Relaxed structures from a DFT study of the etch step (*N)SiF3 + H2O(g) + H2O(g) → *NH + H2O(g) + SiF3(OH)(g) (H2O breaking the last Si-N back bond, with a second H2O as the proton's relay; once the site has reacted with 2 HF; the site also has a dative bond) on β-Si3N4(0001) with 6.0 NH2 and 6.0 NH per nm²

They can include metastable forms and reference structures, such as a clean host or a free molecule. Learned potentials proposed many of the starting structures, and made any amorphous part.

A slab (F3H45N68Si45), relaxed in r2SCAN+rVV10 with the first 60 atoms held:
161
Lattice="13.1581 0 0 -6.5791 11.3953 0 0 0 22.5" pbc="T T F"
H 10.91 0.98 6
H 6.86 1.36 6
H 1.97 1.46 6
H 4.33 4.77 6
H 0.28 5.16 6
H 8.55 5.26 6
H -2.25 8.57 6
H 6.86 8.96 6
H 1.97 9.06 6
H 4.55 1.87 6.36
H -0.66 2.73 6.36
H 9.27 3 6.36
H -2.03 5.66 6.36
H 5.92 6.52 6.36
H 2.69 6.8 6.36
H 4.55 9.46 6.36
H -0.66 10.32 6.36
H -3.89 10.6 6.36
N 8.77 0 7.2
Si 10.49 0.21 7.2
Si 7.73 1.38 7.2
Si 1.52 2.21 7.2
N -0.2 2.39 7.2
N 4.61 2.43 7.2
N 8.75 2.78 7.2
N 2.19 3.8 7.2
Si 3.91 4.01 7.2
Si 1.15 5.18 7.2
Si 8.1 6.01 7.2
N -1.97 6.22 7.2
N 6.38 6.19 7.2
N 2.17 6.58 7.2
N 8.768 7.6 7.2
Si -2.67 7.81 7.2
Si 7.73 8.98 7.2
Si 1.52 9.8 7.2
N -0.2 9.99 7.2
N 4.61 10.02 7.2
N -4.41 10.38 7.2
N 4.39 0 8.65
N 10.98 1.02 8.65
N 1.97 1.37 8.65
N 6.78 1.41 8.65
Si 5.06 1.59 8.65
Si -1.15 2.42 8.65
Si 9.25 3.59 8.65
N -2.19 3.8 8.65
N 4.41 4.82 8.65
N 0.2 5.2 8.65
N 8.55 5.17 8.65
Si -1.52 5.39 8.65
Si 5.43 6.22 8.65
Si 2.67 7.38 8.65
N 4.39 7.6 8.65
N -2.17 8.62 8.65
N 1.97 8.97 8.65
N 6.78 9 8.65
Si 5.06 9.19 8.65
Si -1.15 10.02 8.65
Si -3.91 11.18 8.65
N 8.768 0.003 10.127
Si 10.487 0.2 10.1
Si 7.738 1.396 10.102
Si 1.5 2.212 10.096
N -0.223 2.401 10.091
N 4.631 2.422 10.092
N 8.759 2.798 10.098
Si 3.918 4 10.117
Si 1.157 5.188 10.121
Si 8.086 6.003 10.102
N -1.939 6.216 10.102
N 6.359 6.181 10.095
N 2.178 6.591 10.097
N -4.382 7.59 10.131
Si -2.659 7.797 10.105
Si 7.742 8.982 10.103
Si 1.508 9.809 10.1
N -0.215 9.985 10.095
N 4.619 10.015 10.094
N -4.382 10.368 10.093
N 2.196 3.802 10.18
N 2.004 1.334 11.454
Si 5.074 1.577 11.542
Si -1.174 2.408 11.547
Si 2.68 7.414 11.543
N 10.978 1.003 11.551
N 6.795 1.423 11.556
Si 9.247 3.607 11.559
N -2.19 3.804 11.649
N 4.4 4.805 11.588
N 0.238 5.21 11.607
N 8.538 5.182 11.557
Si -1.496 5.384 11.567
Si 5.418 6.218 11.556
N 4.396 7.611 11.637
N -2.161 8.599 11.559
N 1.96 8.98 11.553
N 6.808 9.035 11.562
Si 5.089 9.199 11.556
Si -1.147 9.996 11.561
Si -3.891 11.177 11.553
N -2.172 11.38 11.659
H 2.165 1.949 12.243
N -0.194 2.433 12.924
N 4.519 2.446 12.901
N 8.751 2.731 12.94
N -2.053 6.244 12.936
N 6.446 6.266 12.91
N 2.222 6.522 12.921
N -0.144 10 12.943
N 4.574 10.064 12.936
Si 10.474 0.235 13.023
Si 7.72 1.368 13.019
Si 8.129 6.041 13.007
Si -2.677 7.84 13.027
Si 7.728 8.999 13.037
Si 1.55 9.806 13.02
N -4.424 10.383 12.974
Si 3.985 4.05 13.094
Si 1.153 5.202 13.089
N 8.768 0.005 13.182
H 0.34 1.614 13.169
N -4.379 7.631 13.185
H 9.505 2.686 13.626
N 2.278 3.926 13.585
H -2.534 5.615 13.583
H 2.979 6.523 13.6
H 6.097 6.929 13.602
H 4.188 9.43 13.634
H -0.499 10.663 13.63
H 4.278 1.819 13.658
H -0.564 2.915 13.728
H -3.705 10.379 13.695
H -0.711 5.825 14.331
N 6.714 1.31 14.425
N 8.674 5.2 14.415
N -2.217 8.721 14.436
N 6.722 8.897 14.44
N 2.118 8.973 14.425
N 10.869 1.109 14.463
H 8.378 4.243 14.541
N 4.625 4.865 14.457
H 5.602 5.099 14.513
N 0.128 5.273 14.472
H 6.107 2.095 14.617
H 1.781 8.033 14.575
H -1.234 8.899 14.584
H 6.087 9.666 14.6
H 11.825 1.283 14.729
Si 2.035 3.229 15.096
H 10.332 0.812 15.267
H 7.191 1.02 15.267
H 4.146 4.918 15.339
H 0.579 5.551 15.334
H 8.634 5.723 15.278
H -2.67 8.42 15.287
H 7.235 8.68 15.284
H 2.08 9.514 15.277
F 3.155 2.139 15.394
F 0.708 2.45 15.454
F 2.204 4.272 16.291

A slab (F3H45N68Si45), relaxed in r2SCAN+rVV10 with the first 60 atoms held:
161
Lattice="13.1581 0 0 -6.5791 11.3953 0 0 0 22.5" pbc="T T F"
H 10.91 0.98 6
H 6.86 1.36 6
H 1.97 1.46 6
H 4.33 4.77 6
H 0.28 5.16 6
H 8.55 5.26 6
H -2.25 8.57 6
H 6.86 8.96 6
H 1.97 9.06 6
H 4.55 1.87 6.36
H -0.66 2.73 6.36
H 9.27 3 6.36
H -2.03 5.66 6.36
H 5.92 6.52 6.36
H 2.69 6.8 6.36
H 4.55 9.46 6.36
H -0.66 10.32 6.36
H -3.89 10.6 6.36
N 8.77 0 7.2
Si 10.49 0.21 7.2
Si 7.73 1.38 7.2
Si 1.52 2.21 7.2
N -0.2 2.39 7.2
N 4.61 2.43 7.2
N 8.75 2.78 7.2
N 2.19 3.8 7.2
Si 3.91 4.01 7.2
Si 1.15 5.18 7.2
Si 8.1 6.01 7.2
N -1.97 6.22 7.2
N 6.38 6.19 7.2
N 2.17 6.58 7.2
N 8.768 7.6 7.2
Si -2.67 7.81 7.2
Si 7.73 8.98 7.2
Si 1.52 9.8 7.2
N -0.2 9.99 7.2
N 4.61 10.02 7.2
N -4.41 10.38 7.2
N 4.39 0 8.65
N 10.98 1.02 8.65
N 1.97 1.37 8.65
N 6.78 1.41 8.65
Si 5.06 1.59 8.65
Si -1.15 2.42 8.65
Si 9.25 3.59 8.65
N -2.19 3.8 8.65
N 4.41 4.82 8.65
N 0.2 5.2 8.65
N 8.55 5.17 8.65
Si -1.52 5.39 8.65
Si 5.43 6.22 8.65
Si 2.67 7.38 8.65
N 4.39 7.6 8.65
N -2.17 8.62 8.65
N 1.97 8.97 8.65
N 6.78 9 8.65
Si 5.06 9.19 8.65
Si -1.15 10.02 8.65
Si -3.91 11.18 8.65
N 8.765 0.005 10.13
Si 10.485 0.202 10.101
Si 7.735 1.398 10.104
Si 1.505 2.213 10.092
N -0.221 2.4 10.097
N 4.631 2.423 10.095
N 8.764 2.796 10.1
Si 3.917 4.001 10.113
Si 1.158 5.186 10.121
Si 8.086 6.001 10.104
N -1.939 6.213 10.103
N 6.36 6.177 10.095
N 2.177 6.591 10.094
N -4.382 7.587 10.129
Si -2.66 7.795 10.105
Si 7.743 8.977 10.101
Si 1.505 9.809 10.1
N -0.217 9.989 10.097
N 4.618 10.016 10.093
N -4.385 10.367 10.09
N 2.197 3.801 10.168
N 2 1.333 11.45
Si -1.167 2.405 11.55
Si 2.678 7.413 11.541
Si 5.087 9.191 11.55
N 10.973 1.003 11.558
N 6.79 1.431 11.56
Si 5.066 1.587 11.552
Si 9.255 3.606 11.56
N 4.393 4.808 11.582
N 0.242 5.198 11.6
N 8.542 5.176 11.556
Si -1.486 5.387 11.57
Si 5.418 6.216 11.555
N 4.394 7.607 11.634
N -2.171 8.607 11.554
N 1.96 8.982 11.552
N 6.803 9.02 11.554
Si -1.155 10.001 11.561
Si -3.897 11.174 11.551
N -2.181 3.8 11.665
N -2.178 11.389 11.668
H 2.182 1.949 12.234
N 4.507 2.462 12.92
N 8.753 2.725 12.94
N -2.045 6.265 12.919
N 6.448 6.254 12.908
N 2.208 6.534 12.916
N -0.151 9.995 12.943
N 4.576 10.056 12.935
N -4.438 10.358 12.948
Si 10.463 0.217 13.02
Si 7.717 1.366 13.019
N -0.196 2.372 12.971
Si 8.135 6.028 13.01
Si -2.685 7.847 13.024
Si 7.721 8.98 13.029
Si 1.541 9.796 13.024
H 0.284 1.483 13.083
Si 3.954 4.075 13.088
Si 1.139 5.226 13.105
N 8.76 0 13.18
N -4.384 7.62 13.187
N 2.237 3.915 13.542
H 9.482 2.729 13.649
H -2.417 5.642 13.633
H 2.931 6.559 13.632
H 6.1 6.916 13.601
H 4.19 9.419 13.631
H -0.511 10.647 13.637
H 4.267 1.812 13.659
H -3.78 10.437 13.717
H -0.811 2.524 13.761
N 6.714 1.319 14.428
N 4.559 4.943 14.434
N 8.668 5.191 14.427
H -0.439 6.279 14.389
N -2.224 8.715 14.44
N 6.719 8.882 14.436
N 2.108 8.974 14.433
N 10.885 1.052 14.491
H 5.544 5.15 14.483
N 0.224 5.524 14.526
F 2.166 1.371 14.553
H 6.128 2.119 14.621
H 8.322 4.254 14.577
H 1.771 8.04 14.621
H -1.245 8.896 14.602
H 6.075 9.64 14.604
Si 1.919 2.91 14.845
H 11.824 0.971 14.854
H -0.262 4.769 14.987
H 10.233 0.847 15.237
H 7.179 1.008 15.27
H 4.153 4.743 15.334
H 8.626 5.737 15.276
H -2.695 8.432 15.287
H 7.223 8.643 15.279
H 2.105 9.533 15.275
F 0.511 2.952 15.573
F 2.926 3.176 16.052

A slab (F3H45N68Si45), relaxed in r2SCAN+rVV10 with the first 60 atoms held:
161
Lattice="13.1581 0 0 -6.5791 11.3953 0 0 0 25" pbc="T T F"
H 10.91 0.98 6
H 6.86 1.36 6
H 1.97 1.46 6
H 4.33 4.77 6
H 0.28 5.16 6
H 8.55 5.26 6
H -2.25 8.57 6
H 6.86 8.96 6
H 1.97 9.06 6
H 4.55 1.87 6.36
H -0.66 2.73 6.36
H 9.27 3 6.36
H -2.03 5.66 6.36
H 5.92 6.52 6.36
H 2.69 6.8 6.36
H 4.55 9.46 6.36
H -0.66 10.32 6.36
H -3.89 10.6 6.36
N 8.77 0 7.2
Si 10.49 0.21 7.2
Si 7.73 1.38 7.2
Si 1.52 2.21 7.2
N -0.2 2.39 7.2
N 4.61 2.43 7.2
N 8.75 2.78 7.2
N 2.19 3.8 7.2
Si 3.91 4.01 7.2
Si 1.15 5.18 7.2
Si 8.1 6.01 7.2
N -1.97 6.22 7.2
N 6.38 6.19 7.2
N 2.17 6.58 7.2
N 8.768 7.6 7.2
Si -2.67 7.81 7.2
Si 7.73 8.98 7.2
Si 1.52 9.8 7.2
N -0.2 9.99 7.2
N 4.61 10.02 7.2
N -4.41 10.38 7.2
N 4.39 0 8.65
N 10.98 1.02 8.65
N 1.97 1.37 8.65
N 6.78 1.41 8.65
Si 5.06 1.59 8.65
Si -1.15 2.42 8.65
Si 9.25 3.59 8.65
N -2.19 3.8 8.65
N 4.41 4.82 8.65
N 0.2 5.2 8.65
N 8.55 5.17 8.65
Si -1.52 5.39 8.65
Si 5.43 6.22 8.65
Si 2.67 7.38 8.65
N 4.39 7.6 8.65
N -2.17 8.62 8.65
N 1.97 8.97 8.65
N 6.78 9 8.65
Si 5.06 9.19 8.65
Si -1.15 10.02 8.65
Si -3.91 11.18 8.65
N 8.768 0.003 10.128
Si 10.487 0.2 10.1
Si 7.738 1.395 10.102
Si 1.5 2.212 10.096
N -0.223 2.401 10.092
N 4.631 2.422 10.092
N 8.759 2.798 10.098
Si 3.918 4 10.117
Si 1.156 5.188 10.121
Si 8.086 6.004 10.102
N -1.938 6.216 10.102
N 6.359 6.181 10.095
N 2.177 6.591 10.097
N -4.382 7.59 10.131
Si -2.659 7.797 10.105
Si 7.743 8.981 10.103
Si 1.508 9.809 10.1
N -0.215 9.985 10.095
N 4.62 10.015 10.094
N -4.382 10.368 10.093
N 2.195 3.802 10.18
N 2.004 1.333 11.454
Si 5.074 1.577 11.542
Si -1.174 2.409 11.547
Si 2.681 7.415 11.543
N 10.978 1.004 11.551
N 6.795 1.423 11.556
Si 9.247 3.607 11.558
N -2.191 3.805 11.648
N 4.4 4.805 11.588
N 0.238 5.21 11.607
N 8.538 5.182 11.557
Si -1.496 5.384 11.567
Si 5.418 6.218 11.556
N 4.396 7.611 11.637
N -2.161 8.599 11.56
N 1.96 8.98 11.553
N 6.808 9.034 11.561
Si 5.089 9.199 11.556
Si -1.147 9.996 11.561
Si -3.891 11.177 11.553
N -2.172 11.38 11.659
H 2.165 1.949 12.243
N -0.196 2.437 12.926
N 4.519 2.446 12.901
N 8.751 2.731 12.94
N -2.052 6.244 12.936
N 6.446 6.266 12.91
N 2.222 6.523 12.921
N -0.144 9.999 12.943
N 4.575 10.065 12.936
Si 10.474 0.235 13.023
Si 7.72 1.368 13.019
Si 8.129 6.04 13.008
Si -2.677 7.839 13.027
Si 7.728 8.998 13.036
Si 1.55 9.806 13.021
N -4.423 10.382 12.973
Si 3.985 4.05 13.094
Si 1.153 5.202 13.088
N 8.768 0.005 13.181
H 0.34 1.62 13.173
N -4.379 7.63 13.185
H 9.505 2.685 13.625
N 2.277 3.926 13.584
H -2.533 5.616 13.583
H 2.979 6.524 13.6
H 6.097 6.928 13.602
H 4.192 9.431 13.636
H -0.501 10.661 13.631
H 4.279 1.819 13.658
H -0.566 2.921 13.728
H -3.705 10.378 13.695
H -0.71 5.825 14.335
N 6.714 1.31 14.425
N 8.674 5.199 14.415
N -2.217 8.721 14.437
N 6.722 8.896 14.44
N 2.118 8.973 14.425
N 10.867 1.109 14.464
H 8.381 4.241 14.54
N 4.624 4.866 14.457
H 5.601 5.099 14.514
N 0.129 5.273 14.473
H 6.108 2.095 14.619
H 1.78 8.034 14.577
H -1.235 8.896 14.587
H 6.09 9.667 14.601
H 11.823 1.284 14.732
Si 2.035 3.228 15.095
H 10.329 0.814 15.266
H 7.19 1.015 15.266
H 4.145 4.915 15.34
H 0.582 5.549 15.335
H 8.632 5.721 15.278
H -2.674 8.421 15.287
H 7.235 8.677 15.283
H 2.081 9.515 15.277
F 3.153 2.138 15.393
F 0.707 2.45 15.453
F 2.204 4.27 16.29

A slab (F3H49N68O2Si45), relaxed in r2SCAN+rVV10 with the first 60 atoms held:
167
Lattice="13.1581 0 0 -6.5791 11.3953 0 0 0 25" pbc="T T F"
H 10.91 0.98 6
H 6.86 1.36 6
H 1.97 1.46 6
H 4.33 4.77 6
H 0.28 5.16 6
H 8.55 5.26 6
H -2.25 8.57 6
H 6.86 8.96 6
H 1.97 9.06 6
H 4.55 1.87 6.36
H -0.66 2.73 6.36
H 9.27 3 6.36
H -2.03 5.66 6.36
H 5.92 6.52 6.36
H 2.69 6.8 6.36
H 4.55 9.46 6.36
H -0.66 10.32 6.36
H -3.89 10.6 6.36
N 8.77 0 7.2
Si 10.49 0.21 7.2
Si 7.73 1.38 7.2
Si 1.52 2.21 7.2
N -0.2 2.39 7.2
N 4.61 2.43 7.2
N 8.75 2.78 7.2
N 2.19 3.8 7.2
Si 3.91 4.01 7.2
Si 1.15 5.18 7.2
Si 8.1 6.01 7.2
N -1.97 6.22 7.2
N 6.38 6.19 7.2
N 2.17 6.58 7.2
N 8.768 7.6 7.2
Si -2.67 7.81 7.2
Si 7.73 8.98 7.2
Si 1.52 9.8 7.2
N -0.2 9.99 7.2
N 4.61 10.02 7.2
N -4.41 10.38 7.2
N 4.39 0 8.65
N 10.98 1.02 8.65
N 1.97 1.37 8.65
N 6.78 1.41 8.65
Si 5.06 1.59 8.65
Si -1.15 2.42 8.65
Si 9.25 3.59 8.65
N -2.19 3.8 8.65
N 4.41 4.82 8.65
N 0.2 5.2 8.65
N 8.55 5.17 8.65
Si -1.52 5.39 8.65
Si 5.43 6.22 8.65
Si 2.67 7.38 8.65
N 4.39 7.6 8.65
N -2.17 8.62 8.65
N 1.97 8.97 8.65
N 6.78 9 8.65
Si 5.06 9.19 8.65
Si -1.15 10.02 8.65
Si -3.91 11.18 8.65
N 8.77 0.009 10.126
Si 10.49 0.202 10.106
Si 7.736 1.397 10.104
Si 1.506 2.209 10.098
N -0.218 2.399 10.098
N 4.631 2.414 10.099
N 8.761 2.797 10.098
Si 3.928 3.996 10.122
Si 1.167 5.185 10.091
Si 8.085 6.005 10.102
N -1.951 6.214 10.099
N 6.357 6.177 10.098
N 2.179 6.594 10.1
N -4.384 7.592 10.121
Si -2.663 7.799 10.105
Si 7.741 8.979 10.099
Si 1.51 9.816 10.098
N -0.213 9.989 10.093
N 4.618 10.012 10.096
N -4.389 10.372 10.096
N 2.202 3.799 10.17
N 2.001 1.337 11.473
N 0.224 5.197 11.543
N 8.554 5.183 11.549
N 10.979 1.006 11.56
N 6.795 1.427 11.561
Si 5.072 1.568 11.557
Si -1.168 2.41 11.554
Si 9.249 3.607 11.557
N 4.4 4.793 11.597
Si -1.503 5.389 11.561
Si 5.418 6.203 11.566
Si 2.668 7.427 11.551
N -2.156 8.593 11.557
N 1.968 8.996 11.551
N 6.805 9.022 11.552
Si 5.086 9.184 11.556
Si -1.144 9.989 11.561
Si -3.895 11.173 11.557
N -2.19 3.804 11.658
N 4.388 7.595 11.652
N -2.177 11.37 11.661
H 2.265 1.97 12.224
N 4.502 2.416 12.924
N 8.747 2.738 12.942
N 6.461 6.244 12.91
N 2.131 6.586 12.948
N -0.136 9.999 12.939
N 4.582 10.056 12.932
Si 10.482 0.22 13.031
Si 7.72 1.371 13.025
H 0.463 1.698 13.04
N -0.205 2.456 12.968
Si 1.179 5.176 12.959
Si 8.147 6.029 13.005
N -1.966 6.255 12.96
Si -2.645 7.831 13.041
Si 7.727 8.951 13.023
Si 1.556 9.815 13.026
N -4.421 10.366 12.992
Si 3.969 4.027 13.107
N -4.35 7.613 13.147
N 8.775 0.016 13.178
N 2.268 3.952 13.484
H -2.422 5.645 13.638
H 2.904 6.517 13.609
H 6.114 6.897 13.614
H 4.215 9.425 13.643
H -3.613 10.226 13.608
H -0.501 10.647 13.635
H 4.187 1.8 13.664
H 9.469 2.76 13.656
H -0.812 2.425 13.779
N 6.721 1.307 14.43
H -0.643 4.598 14.426
N 4.597 4.887 14.448
N 8.708 5.213 14.425
N -2.247 8.741 14.433
N 6.719 8.811 14.41
N 2.139 9.016 14.439
N 10.951 1.036 14.491
N 0.283 5.001 14.501
H 5.583 5.082 14.5
H -5.188 11.235 14.546
H 6.077 2.064 14.611
H 8.339 4.293 14.616
H 1.842 8.076 14.643
H 6.094 9.579 14.602
H -1.291 8.963 14.654
H 11.877 0.854 14.865
H 0.196 5.851 15.048
Si 1.671 3.672 15.091
H 10.278 0.919 15.237
H 7.246 8.591 15.25
H -2.849 8.695 15.248
H 7.18 1.009 15.278
H 8.694 5.792 15.255
H 2.185 9.585 15.272
H 4.181 4.745 15.356
O 1.08 0.05 15.452
F 2.758 2.474 15.461
H 1.469 0.91 15.658
F 0.449 2.796 15.687
F 2.177 4.705 16.22
H -4.742 10.089 16.322
O -4.366 9.233 16.63
H -4.277 9.321 17.581

A slab (F3H49N68O2Si45), relaxed in r2SCAN+rVV10 with the first 60 atoms held:
167
Lattice="13.1581 0 0 -6.5791 11.3953 0 0 0 25" pbc="T T F"
H 10.91 0.98 6
H 6.86 1.36 6
H 1.97 1.46 6
H 4.33 4.77 6
H 0.28 5.16 6
H 8.55 5.26 6
H -2.25 8.57 6
H 6.86 8.96 6
H 1.97 9.06 6
H 4.55 1.87 6.36
H -0.66 2.73 6.36
H 9.27 3 6.36
H -2.03 5.66 6.36
H 5.92 6.52 6.36
H 2.69 6.8 6.36
H 4.55 9.46 6.36
H -0.66 10.32 6.36
H -3.89 10.6 6.36
N 8.77 0 7.2
Si 10.49 0.21 7.2
Si 7.73 1.38 7.2
Si 1.52 2.21 7.2
N -0.2 2.39 7.2
N 4.61 2.43 7.2
N 8.75 2.78 7.2
N 2.19 3.8 7.2
Si 3.91 4.01 7.2
Si 1.15 5.18 7.2
Si 8.1 6.01 7.2
N -1.97 6.22 7.2
N 6.38 6.19 7.2
N 2.17 6.58 7.2
N 8.768 7.6 7.2
Si -2.67 7.81 7.2
Si 7.73 8.98 7.2
Si 1.52 9.8 7.2
N -0.2 9.99 7.2
N 4.61 10.02 7.2
N -4.41 10.38 7.2
N 4.39 0 8.65
N 10.98 1.02 8.65
N 1.97 1.37 8.65
N 6.78 1.41 8.65
Si 5.06 1.59 8.65
Si -1.15 2.42 8.65
Si 9.25 3.59 8.65
N -2.19 3.8 8.65
N 4.41 4.82 8.65
N 0.2 5.2 8.65
N 8.55 5.17 8.65
Si -1.52 5.39 8.65
Si 5.43 6.22 8.65
Si 2.67 7.38 8.65
N 4.39 7.6 8.65
N -2.17 8.62 8.65
N 1.97 8.97 8.65
N 6.78 9 8.65
Si 5.06 9.19 8.65
Si -1.15 10.02 8.65
Si -3.91 11.18 8.65
N 8.772 0.013 10.124
Si 10.493 0.204 10.107
Si 7.735 1.398 10.103
Si 1.504 2.203 10.102
N -0.218 2.403 10.098
N 4.628 2.413 10.1
N 8.758 2.796 10.096
Si 3.925 3.996 10.125
Si 1.166 5.182 10.091
Si 8.09 6.004 10.1
N -1.949 6.214 10.097
N 6.358 6.183 10.104
N 2.178 6.592 10.099
N -4.382 7.591 10.108
Si -2.663 7.797 10.101
Si 7.741 8.974 10.097
Si 1.511 9.822 10.094
N -0.212 9.993 10.092
N 4.62 10.013 10.096
N -4.391 10.369 10.096
N 2.201 3.796 10.175
N 1.984 1.322 11.48
N 0.225 5.201 11.543
N 8.561 5.184 11.543
Si 2.662 7.436 11.543
N 1.968 9.005 11.545
N 10.987 1.009 11.559
N 6.788 1.425 11.56
Si 5.065 1.558 11.553
Si -1.164 2.416 11.556
Si 9.247 3.607 11.553
N -2.194 3.804 11.647
N 4.393 4.795 11.608
Si -1.505 5.385 11.558
Si 5.413 6.209 11.564
N -2.149 8.588 11.551
N 6.803 9.005 11.551
Si 5.085 9.188 11.557
Si -1.142 9.984 11.561
Si -3.902 11.161 11.564
N 4.379 7.599 11.65
N -2.182 11.361 11.663
H 2.205 1.949 12.249
N 4.488 2.401 12.922
N 8.74 2.741 12.94
N 6.456 6.24 12.909
N 2.108 6.613 12.942
N -0.139 9.986 12.944
N 4.58 10.062 12.929
Si 10.483 0.229 13.031
Si 7.717 1.37 13.022
N -0.22 2.508 12.983
Si 1.174 5.192 12.963
Si 8.144 6.013 13.01
N -1.962 6.244 12.962
Si -2.645 7.817 13.025
Si 7.735 8.926 13.018
Si 1.557 9.818 13.022
N -4.421 10.342 13
H 0.392 1.718 13.15
Si 3.968 4.01 13.111
N -4.347 7.591 13.09
N 8.773 0.018 13.171
N 2.279 3.993 13.512
H 9.471 2.744 13.647
H -2.435 5.638 13.634
H 2.853 6.596 13.633
H -3.618 10.195 13.623
H -0.503 10.633 13.641
H 4.153 1.782 13.652
H 4.236 9.448 13.663
H -0.864 2.53 13.768
H 5.923 6.233 13.77
H -5.274 11.36 14.306
N 6.717 1.292 14.426
N 8.68 5.229 14.441
N -2.278 8.732 14.431
N 2.142 9.024 14.445
N 10.941 1.065 14.476
H -0.632 4.644 14.463
N 4.694 4.784 14.484
N 0.294 5.049 14.513
H 6.081 8.252 14.546
N 6.853 8.905 14.514
H 6.033 2.012 14.6
H 8.377 4.29 14.644
H 5.663 4.557 14.67
H 1.777 8.113 14.676
H -1.314 8.925 14.65
H 11.89 0.902 14.808
H 6.528 9.813 14.831
O 0.71 0.322 15.001
H 0.21 5.913 15.039
Si 1.683 3.734 15.13
H 10.295 0.913 15.239
H -2.818 8.456 15.248
H 7.178 1.01 15.279
H 4.171 4.737 15.348
H 8.696 5.829 15.262
H 2.176 9.617 15.262
H 1.226 0.963 15.5
F 2.749 2.526 15.501
H 8.018 8.177 15.715
F 0.455 2.921 15.792
F 2.236 4.806 16.203
O 8.67 7.7 16.293
H 8.448 7.96 17.19

A slab (F3H49N68O2Si45), relaxed in r2SCAN+rVV10 with the first 60 atoms held:
167
Lattice="13.1581 0 0 -6.5791 11.3953 0 0 0 25" pbc="T T F"
H 10.91 0.98 6
H 6.86 1.36 6
H 1.97 1.46 6
H 4.33 4.77 6
H 0.28 5.16 6
H 8.55 5.26 6
H -2.25 8.57 6
H 6.86 8.96 6
H 1.97 9.06 6
H 4.55 1.87 6.36
H -0.66 2.73 6.36
H 9.27 3 6.36
H -2.03 5.66 6.36
H 5.92 6.52 6.36
H 2.69 6.8 6.36
H 4.55 9.46 6.36
H -0.66 10.32 6.36
H -3.89 10.6 6.36
N 8.77 0 7.2
Si 10.49 0.21 7.2
Si 7.73 1.38 7.2
Si 1.52 2.21 7.2
N -0.2 2.39 7.2
N 4.61 2.43 7.2
N 8.75 2.78 7.2
N 2.19 3.8 7.2
Si 3.91 4.01 7.2
Si 1.15 5.18 7.2
Si 8.1 6.01 7.2
N -1.97 6.22 7.2
N 6.38 6.19 7.2
N 2.17 6.58 7.2
N 8.768 7.6 7.2
Si -2.67 7.81 7.2
Si 7.73 8.98 7.2
Si 1.52 9.8 7.2
N -0.2 9.99 7.2
N 4.61 10.02 7.2
N -4.41 10.38 7.2
N 4.39 0 8.65
N 10.98 1.02 8.65
N 1.97 1.37 8.65
N 6.78 1.41 8.65
Si 5.06 1.59 8.65
Si -1.15 2.42 8.65
Si 9.25 3.59 8.65
N -2.19 3.8 8.65
N 4.41 4.82 8.65
N 0.2 5.2 8.65
N 8.55 5.17 8.65
Si -1.52 5.39 8.65
Si 5.43 6.22 8.65
Si 2.67 7.38 8.65
N 4.39 7.6 8.65
N -2.17 8.62 8.65
N 1.97 8.97 8.65
N 6.78 9 8.65
Si 5.06 9.19 8.65
Si -1.15 10.02 8.65
Si -3.91 11.18 8.65
N 8.77 0.013 10.127
Si 10.49 0.204 10.107
Si 7.735 1.402 10.106
Si 1.508 2.205 10.091
N -0.216 2.404 10.088
N 4.636 2.419 10.098
N 8.763 2.8 10.1
Si 3.928 3.998 10.121
Si 1.168 5.18 10.094
Si 8.085 6.001 10.105
N -1.945 6.216 10.1
N 6.354 6.176 10.102
N 2.175 6.595 10.108
N 8.772 7.589 10.123
Si -2.665 7.8 10.105
Si 7.738 8.976 10.101
Si 1.512 9.82 10.097
N -0.21 9.986 10.091
N 4.618 10.014 10.098
N -4.382 10.36 10.088
N 2.203 3.797 10.172
N 2.042 1.324 11.438
Si -1.165 2.398 11.55
Si -3.877 11.158 11.543
N 10.978 1.01 11.561
N 6.79 1.432 11.562
Si 5.069 1.568 11.554
Si 9.254 3.604 11.565
N 4.386 4.802 11.599
N 0.228 5.172 11.561
N 8.559 5.183 11.553
Si -1.507 5.388 11.562
Si 5.416 6.21 11.571
Si 2.67 7.44 11.553
N -2.157 8.594 11.555
N 1.969 9.003 11.551
N 6.805 9.034 11.559
Si 5.084 9.201 11.568
Si -1.136 9.984 11.56
N -2.177 3.801 11.658
N 4.388 7.606 11.661
N -2.164 11.365 11.657
H 2.321 1.927 12.204
N -0.181 2.253 12.948
N 4.47 2.418 12.914
N 8.744 2.742 12.945
H 0.681 2.782 12.9
N 6.461 6.254 12.914
N -0.137 9.987 12.943
N 4.576 10.082 12.942
Si 10.467 0.252 13.04
H 0.138 1.292 13.042
Si 7.715 1.378 13.027
Si 1.166 5.235 12.986
Si 8.15 6.034 13.01
N -1.963 6.26 12.957
N 2.124 6.623 12.969
Si -2.647 7.834 13.04
Si 7.734 8.969 13.03
Si 1.556 9.817 13.031
N -4.404 10.371 12.983
Si 3.943 4.03 13.101
N -4.353 7.621 13.146
N 8.764 0.016 13.18
N 2.224 3.962 13.494
H 9.497 2.678 13.632
H -2.406 5.65 13.645
H 2.892 6.559 13.638
H 6.122 6.919 13.611
H -3.596 10.226 13.597
H -0.504 10.638 13.636
H 4.2 1.801 13.672
H 4.228 9.45 13.66
H -0.617 4.38 14.318
N 10.865 1.173 14.438
N 6.703 1.313 14.424
N 4.569 4.905 14.433
H 5.554 5.124 14.438
N 8.719 5.223 14.424
N -2.245 8.74 14.433
N 6.738 8.857 14.427
N 0.215 4.945 14.479
N 2.138 9.031 14.454
H 11.785 1.567 14.576
H 6.084 2.09 14.608
H 8.405 4.279 14.594
H -1.284 8.954 14.642
H 6.125 9.637 14.616
H 1.818 8.106 14.688
H -4.937 11.247 14.714
H -0.063 5.752 15.026
Si 1.681 3.738 15.145
H 10.46 0.848 15.304
H 7.178 1.033 15.271
H 8.688 5.786 15.264
H -2.816 8.624 15.265
H 7.269 8.632 15.264
H 2.181 9.622 15.271
H 4.218 4.704 15.357
F 2.869 2.654 15.55
F 0.531 2.788 15.741
O -5.009 11.385 15.676
H 1.915 0.877 15.836
F 2.117 4.861 16.209
H -4.486 9.902 16.434
O -4.283 8.969 16.676
H -4.305 8.943 17.635
